Relaxed crystal structures

NaHg4SbSe3 (P-43m), relaxed in r2SCAN+rVV10:
{"group": "P-43m", "cell": {"a": 6.394}, "sites": [["Sb", "1a", 0, 0, 0], ["Na", "1b", 0.5, 0.5, 0.5], ["Se", "3c", 0, 0.5, 0.5], ["Hg", "4e", 0.238, 0.238, 0.238]]}

AgHg4SbSe3 (P-43m), relaxed in r2SCAN+rVV10:
{"group": "P-43m", "cell": {"a": 6.354}, "sites": [["Sb", "1a", 0, 0, 0], ["Ag", "1b", 0.5, 0.5, 0.5], ["Se", "3c", 0, 0.5, 0.5], ["Hg", "4e", 0.2406, 0.2406, 0.2406]]}

Hg2GeSe4 (Fd-3m), relaxed in r2SCAN+rVV10:
{"group": "Fd-3m", "origin": 2, "cell": {"a": 11.246}, "sites": [["Ge", "8a", 0.125, 0.125, 0.125], ["Hg", "16d", 0.5, 0.5, 0.5], ["Se", "32e", 0.2494, 0.2494, 0.2494]]}

NaBiHg4Se3 (P-43m), relaxed in r2SCAN+rVV10:
{"group": "P-43m", "cell": {"a": 6.458}, "sites": [["Bi", "1a", 0, 0, 0], ["Na", "1b", 0.5, 0.5, 0.5], ["Se", "3c", 0, 0.5, 0.5], ["Hg", "4e", 0.2424, 0.2424, 0.2424]]}

Hg4Se3IF (P-43m), relaxed in r2SCAN+rVV10:
{"group": "P-43m", "cell": {"a": 6.37}, "sites": [["I", "1a", 0, 0, 0], ["F", "1b", 0.5, 0.5, 0.5], ["Se", "3c", 0, 0.5, 0.5], ["Hg", "4e", 0.2802, 0.2802, 0.2802]]}

Hg4InAsSe4 (R3m), relaxed in r2SCAN+rVV10:
{"group": "R3m", "cell": {"a": 4.324, "c": 53.365}, "sites": [["In", "3a", 0, 0, 0], ["Hg", "3a", 0, 0, 0.2018], ["Hg", "3a", 0, 0, 0.4012], ["Hg", "3a", 0, 0, 0.6031], ["Hg", "3a", 0, 0, 0.8015], ["Se", "3a", 0, 0, 0.0499], ["Se", "3a", 0, 0, 0.2509], ["Se", "3a", 0, 0, 0.4503], ["As", "3a", 0, 0, 0.6519], ["Se", "3a", 0, 0, 0.8506]]}

Hg4InAsSe4 (R3m), relaxed in r2SCAN+rVV10:
{"group": "R3m", "cell": {"a": 4.376, "c": 52.522}, "sites": [["In", "3a", 0, 0, 0], ["Hg", "3a", 0, 0, 0.1924], ["Hg", "3a", 0, 0, 0.3907], ["Hg", "3a", 0, 0, 0.5923], ["Hg", "3a", 0, 0, 0.7923], ["As", "3a", 0, 0, 0.0487], ["Se", "3a", 0, 0, 0.2451], ["Se", "3a", 0, 0, 0.4443], ["Se", "3a", 0, 0, 0.6458], ["Se", "3a", 0, 0, 0.8448]]}

Ag2Hg3Se4 (P-43m), relaxed in r2SCAN+rVV10:
{"group": "P-43m", "cell": {"a": 6.21}, "sites": [["Ag", "1a", 0, 0, 0], ["Ag", "1b", 0.5, 0.5, 0.5], ["Hg", "3c", 0, 0.5, 0.5], ["Se", "4e", 0.2423, 0.2423, 0.2423]]}

Hg4InSbSe4 (R3m), relaxed in r2SCAN+rVV10:
{"group": "R3m", "cell": {"a": 4.414, "c": 53.654}, "sites": [["In", "3a", 0, 0, 0], ["Hg", "3a", 0, 0, 0.1964], ["Hg", "3a", 0, 0, 0.3992], ["Hg", "3a", 0, 0, 0.5963], ["Hg", "3a", 0, 0, 0.7978], ["Se", "3a", 0, 0, 0.0494], ["Se", "3a", 0, 0, 0.2455], ["Se", "3a", 0, 0, 0.4482], ["Sb", "3a", 0, 0, 0.6477], ["Se", "3a", 0, 0, 0.8469]]}
